Relaxed structures from a DFT study of the gas-phase ligand exchange ScBr3 + AlI3 → ScBr2I + AlBrI2

They can include metastable forms and fragments. Learned potentials proposed many of the starting structures.

A free molecule (2 Br, 1 I and 1 Sc atoms, singlet), relaxed in ωB97X-D3(BJ):
4
pbc="F F F"
Sc -0.02 -0.043 -0.008
Br -2.342 -0.182 -0.634
Br 1.284 -2.055 0.22
I 1.078 2.281 0.421

The products' complex (1 Al, 3 Br, 3 I and 1 Sc atoms, singlet), relaxed in ωB97X-D3(BJ):
8
pbc="F F F"
Sc 0.107 1.599 0.517
Br -1.865 0.045 -0.093
Br -0.269 2.808 2.557
Br 1.574 -0.497 0.874
Al -0.148 -1.626 -0.384
I 0.904 2.946 -1.549
I 0.502 -1.631 -2.73
I -0.804 -3.643 0.808

An intermediate (1 Al, 3 Br, 3 I and 1 Sc atoms, singlet), relaxed in ωB97X-D3(BJ):
8
pbc="F F F"
Sc -1.13 -0.863 -0.96
Br -3.524 -1.041 -1.084
Br 0.17 -2.14 -2.52
Br -0.346 1.598 -0.874
Al 1.046 0.907 0.976
I 3.217 0.272 0.069
I -0.233 -1.268 1.621
I 0.8 2.536 2.772
